Relaxed surfaces of MgCdTe2 (I-42d)

Miller indices refer to the conventional cell with roughly a = 6.5 Å, c = 12.9 Å. A slab's termination, or an adsorbate's site, needn't be the most stable one. Unless it was free, the lattice is the bulk crystal's, which may come from another functional.

A (110) slab (6 Cd, 6 Mg and 12 Te atoms), relaxed in r2SCAN+rVV10:
24
Lattice="7.9397 0 0 -2.665 7.4791 0 0 0 25.8744" pbc="T T F"
Te -0.019 2.837 6.959
Te 2.566 6.56 7.025
Cd 7.615 0.226 7.816
Mg 2.34 3.949 7.778
Cd -1.217 3.664 9.347
Mg 1.39 7.417 9.37
Te 4.046 2.724 9.539
Te -1.236 6.495 9.605
Te 0.052 2.73 11.743
Te 2.718 6.518 11.694
Cd 2.721 3.683 11.873
Mg -2.581 7.42 11.874
Mg -1.248 3.68 14.001
Cd 1.389 7.423 14.002
Te -1.28 6.47 14.131
Te 4.051 2.778 14.181
Te 0.096 2.755 16.269
Te 2.713 6.463 16.336
Mg 2.723 3.677 16.505
Cd -2.549 7.404 16.528
Mg 3.673 0.21 18.096
Cd 6.283 3.966 18.058
Te 3.899 2.82 18.85
Te -1.351 6.577 18.916

A (102) slab (10 Cd, 10 Mg and 20 Te atoms), relaxed in r2SCAN+rVV10:
40
Lattice="6.4715 0 0 0 18.328 0 0 0 23.5984" pbc="T T F"
Te 1.544 -0.002 7.02
Te 1.583 4.601 6.977
Te 1.601 9.162 7.009
Te 1.556 13.719 7.053
Mg 2.889 6.874 7.725
Mg 2.885 11.446 7.745
Cd 2.866 2.294 7.79
Cd 2.856 16.031 7.81
Mg 0.136 0.007 9.404
Cd 0.185 4.599 9.408
Cd 0.185 9.159 9.43
Mg 0.14 13.734 9.425
Te 4.956 6.877 9.521
Te 4.986 11.464 9.498
Te 5.032 16.034 9.532
Te 5.005 2.286 9.558
Te 1.708 0.041 11.749
Mg 3.368 2.298 11.8
Te 1.757 4.588 11.799
Mg 3.368 6.878 11.798
Te 1.708 9.135 11.849
Cd 3.346 11.459 11.799
Te 1.662 13.752 11.799
Cd 3.346 16.045 11.8
Te 5.005 6.89 14.041
Te 4.956 2.299 14.078
Te 5.032 11.47 14.066
Te 4.986 16.04 14.1
Cd 0.185 0.017 14.168
Cd 0.185 4.577 14.191
Mg 0.136 9.169 14.195
Mg 0.14 13.77 14.174
Cd 2.866 6.882 15.809
Cd 2.856 11.473 15.788
Mg 2.889 2.302 15.873
Mg 2.885 16.058 15.853
Te 1.556 13.785 16.545
Te 1.601 0.014 16.589
Te 1.583 4.575 16.622
Te 1.544 9.178 16.578

A (100) slab (8 Cd, 8 Mg and 16 Te atoms), relaxed in r2SCAN+rVV10:
32
Lattice="6.4715 0 0 0 12.9768 0 0 0 27.323" pbc="T T F"
Cd 6.421 6.524 8.641
Te 1.726 1.742 8.704
Te 4.562 4.646 8.723
Te 1.852 8.35 8.788
Te 4.799 11.213 8.787
Mg 0.002 0.035 9.862
Cd 3.239 0 10.305
Cd 0.06 3.339 10.305
Mg 3.206 6.477 10.377
Mg 6.443 9.683 10.399
Te 4.885 8.013 12.012
Te 1.502 11.433 12.047
Te 4.977 1.566 12.053
Te 1.604 4.925 12.068
Mg 3.245 3.232 13.501
Cd 3.259 9.707 13.541
Mg 0.009 0.012 13.822
Cd 0.024 6.514 13.782
Te 1.741 1.678 15.27
Te 4.737 4.788 15.276
Te 1.65 8.208 15.311
Te 4.84 11.296 15.254
Mg 3.207 6.538 16.924
Mg 6.442 9.744 16.946
Cd 0.004 3.245 17.018
Cd 3.296 12.882 17.018
Mg 3.238 3.209 17.461
Te 1.563 5.008 18.536
Te 5.088 7.871 18.535
Te 4.962 1.502 18.619
Te 1.327 11.575 18.6
Cd 3.185 9.697 18.682

A (001) slab (4 Cd, 4 Mg and 8 Te atoms), relaxed in r2SCAN+rVV10 with the first 6 atoms held:
16
Lattice="6.4715 0 0 0 6.4715 0 0 0 27.3568" pbc="T T F"
Te 4.854 1.656 12.056
Te 1.618 4.815 12.056
Cd 0 0 13.678
Mg 3.236 3.236 13.678
Te 1.656 1.618 15.3
Te 4.815 4.854 15.3
Te 1.687 1.76 8.777
Te 4.785 4.712 8.777
Mg 0 0 9.826
Cd 3.236 0 10.29
Mg 0 3.236 10.368
Mg 3.236 0 16.943
Cd 0 3.236 16.944
Te 5.076 1.357 18.604
Te 1.395 5.115 18.604
Cd 3.236 3.236 18.667
